Relaxed structures: Fm-3m Cu(110) on I4/m Nb5Se4(110)

8 cells of Cu(110) on 3 of Nb5Se4(110), with [1-12] along [1-13]; the film is strained by +2.4% and −1.9% in the plane and +0.6% along its normal. The learned potential PET-MAD placed the film on the substrate, for up to three pairs of terminations. DFT then relaxed up to 6 Å on each side of the interface, with the rest of the substrate held and the rest of the film rigid, and the same atoms of each slab alone.

The interface (Cu80Nb30Se24), relaxed in r2SCAN+rVV10:
134
Lattice="5.1664 7.0034 0 -5.1664 7.0034 0 0 0 38.4" pbc="T T F"
Se -3.445 5.51 6.851
Se 0 5.51 6.851
Se 3.444 5.51 6.851
Nb 0 0.494 7.28
Nb -1.722 7.498 7.28
Nb 1.723 7.498 7.28
Se -1.721 2.446 7.546
Se 1.724 2.446 7.546
Se 0.002 9.45 7.546
Nb -1.721 4.702 8.794
Nb 1.723 4.702 8.794
Nb 0.001 11.705 8.794
Nb -3.443 6.944 9.264
Nb 0.001 6.944 9.264
Nb 3.445 6.944 9.264
Nb 0 2.243 9.646
Nb -1.722 9.246 9.646
Nb 1.722 9.246 9.646
Se 0 4.592 10.839
Se -1.722 11.595 10.839
Se 1.722 11.595 10.839
Nb -1.722 6.522 11.462
Nb 1.722 6.522 11.462
Nb 0 13.525 11.462
Se -3.444 8.57 11.59
Se 0 8.57 11.59
Se 3.444 8.57 11.59
Se -1.722 5.437 13.831
Se 1.722 5.437 13.831
Se 0 12.44 13.831
Nb -3.444 7.485 13.959
Nb 0 7.485 13.959
Nb 3.444 7.485 13.959
Se -0.021 2.432 14.575
Se -1.702 9.436 14.575
Se 1.722 9.421 14.568
Nb -3.444 4.776 15.709
Nb -0.003 4.796 15.741
Nb 3.447 4.797 15.742
Nb 0.017 0.044 16.203
Nb -1.739 7.048 16.203
Nb 1.722 7.002 16.241
Nb 1.722 2.364 16.558
Nb 0.032 9.289 16.602
Nb 3.413 9.288 16.603
Se -1.765 4.61 17.784
Se 0.044 11.616 17.785
Se 1.721 4.711 17.929
Se 0.028 1.74 18.412
Se -1.75 8.748 18.412
Nb -0.184 6.548 18.526
Nb 3.625 6.548 18.526
Nb -3.44 6.587 18.481
Se 1.722 8.507 18.534
Cu -2.094 4.804 20.284
Cu 0.382 11.808 20.284
Cu 0.476 4.634 20.395
Cu 2.979 4.632 20.396
Cu 0.415 1.132 20.565
Cu -2.127 8.134 20.564
Cu 0.446 8.311 20.561
Cu 3.008 8.313 20.559
Cu -3.439 6.391 21.604
Cu -0.774 6.418 21.585
Cu 1.728 6.433 21.59
Cu 4.228 6.418 21.584
Cu 1.727 10.136 21.627
Cu 1.727 2.914 21.695
Cu -0.856 3.019 21.675
Cu -0.855 10.021 21.676
Cu -2.119 4.748 22.911
Cu 0.461 4.703 22.917
Cu 2.994 4.702 22.917
Cu 0.445 8.24 22.935
Cu 3.009 8.241 22.934
Cu 0.406 11.752 22.911
Cu 0.423 1.174 22.958
Cu -2.135 8.178 22.958
Cu -0.849 2.97 24.186
Cu 1.727 2.951 24.199
Cu -3.439 6.443 24.168
Cu -0.832 6.455 24.163
Cu 1.727 6.469 24.156
Cu 4.286 6.456 24.163
Cu -0.863 9.974 24.187
Cu 1.727 9.994 24.169
Cu 0.435 1.202 25.438
Cu -2.145 4.717 25.433
Cu 0.439 4.719 25.434
Cu 3.016 4.719 25.434
Cu -2.146 8.205 25.438
Cu 0.437 8.218 25.429
Cu 3.018 8.218 25.429
Cu 0.433 11.721 25.433
Cu -0.856 2.962 26.698
Cu 1.727 2.962 26.698
Cu -3.439 6.463 26.698
Cu -0.856 6.463 26.698
Cu 1.727 6.463 26.698
Cu 4.311 6.463 26.698
Cu -0.856 9.965 26.698
Cu 1.727 9.965 26.698
Cu 0.436 1.211 27.938
Cu -2.147 4.713 27.938
Cu 0.436 4.713 27.938
Cu 3.019 4.712 27.938
Cu -2.147 8.214 27.938
Cu 0.436 8.214 27.938
Cu 3.019 8.214 27.938
Cu 0.436 11.716 27.938
Cu -0.852 2.962 29.181
Cu 1.732 2.962 29.181
Cu -3.435 6.464 29.181
Cu -0.852 6.464 29.181
Cu 1.732 6.464 29.181
Cu 4.315 6.464 29.181
Cu -0.852 9.966 29.181
Cu 1.732 9.966 29.181
Cu 0.438 1.209 30.474
Cu -2.145 4.711 30.474
Cu 0.438 4.711 30.474
Cu 3.021 4.711 30.474
Cu -2.145 8.212 30.474
Cu 0.438 8.212 30.474
Cu 3.021 8.212 30.474
Cu 0.438 11.714 30.474
Cu -0.855 2.959 31.62
Cu 1.729 2.959 31.62
Cu -3.438 6.461 31.62
Cu -0.855 6.461 31.62
Cu 1.729 6.461 31.62
Cu 4.312 6.461 31.62
Cu -0.855 9.963 31.62
Cu 1.729 9.963 31.62

The strained slab of Fm-3m Cu(110) alone (Cu80), relaxed in r2SCAN+rVV10:
80
Lattice="5.1664 7.0034 0 -5.1664 7.0034 0 0 0 25.6" pbc="T T F"
Cu 0.437 1.198 7.213
Cu -2.144 4.702 7.213
Cu 0.438 4.702 7.213
Cu 3.02 4.702 7.213
Cu -2.146 8.201 7.213
Cu 0.437 8.204 7.212
Cu 3.02 8.204 7.213
Cu 0.436 11.705 7.213
Cu 1.729 2.95 8.352
Cu -0.853 2.95 8.355
Cu -3.438 6.451 8.355
Cu -0.854 6.452 8.355
Cu 1.729 6.453 8.354
Cu 4.311 6.453 8.355
Cu -0.855 9.953 8.353
Cu 1.728 9.955 8.354
Cu 0.436 1.2 9.664
Cu -2.147 4.702 9.664
Cu 0.438 4.702 9.664
Cu 3.018 4.701 9.663
Cu -2.148 8.203 9.664
Cu 0.436 8.204 9.664
Cu 3.019 8.205 9.664
Cu 0.435 11.705 9.664
Cu -0.856 2.951 10.908
Cu 1.726 2.951 10.907
Cu -3.44 6.452 10.908
Cu -0.856 6.452 10.907
Cu 1.727 6.453 10.908
Cu 4.309 6.453 10.907
Cu -0.857 9.954 10.907
Cu 1.727 9.955 10.908
Cu 0.434 1.2 12.163
Cu -2.149 4.702 12.163
Cu 0.434 4.702 12.163
Cu 3.017 4.702 12.163
Cu -2.149 8.204 12.163
Cu 0.434 8.204 12.163
Cu 3.017 8.204 12.163
Cu 0.433 11.705 12.163
Cu -0.859 2.951 13.428
Cu 1.724 2.951 13.428
Cu -3.442 6.453 13.428
Cu -0.859 6.453 13.428
Cu 1.724 6.453 13.428
Cu 4.308 6.453 13.428
Cu -0.859 9.954 13.428
Cu 1.724 9.954 13.428
Cu 0.433 1.2 14.668
Cu -2.15 4.702 14.668
Cu 0.433 4.702 14.668
Cu 3.016 4.702 14.668
Cu -2.15 8.204 14.668
Cu 0.433 8.203 14.668
Cu 3.016 8.204 14.668
Cu 0.433 11.705 14.668
Cu -0.855 2.952 15.912
Cu 1.729 2.952 15.912
Cu -3.438 6.453 15.912
Cu -0.855 6.453 15.912
Cu 1.729 6.453 15.912
Cu 4.312 6.453 15.912
Cu -0.855 9.955 15.912
Cu 1.729 9.955 15.912
Cu 0.435 1.198 17.204
Cu -2.148 4.7 17.204
Cu 0.435 4.7 17.204
Cu 3.018 4.7 17.204
Cu -2.148 8.202 17.204
Cu 0.435 8.202 17.204
Cu 3.018 8.202 17.204
Cu 0.435 11.703 17.204
Cu -0.858 2.949 18.35
Cu 1.726 2.949 18.35
Cu -3.441 6.45 18.35
Cu -0.858 6.45 18.35
Cu 1.726 6.45 18.35
Cu 4.309 6.45 18.35
Cu -0.858 9.952 18.35
Cu 1.726 9.952 18.35
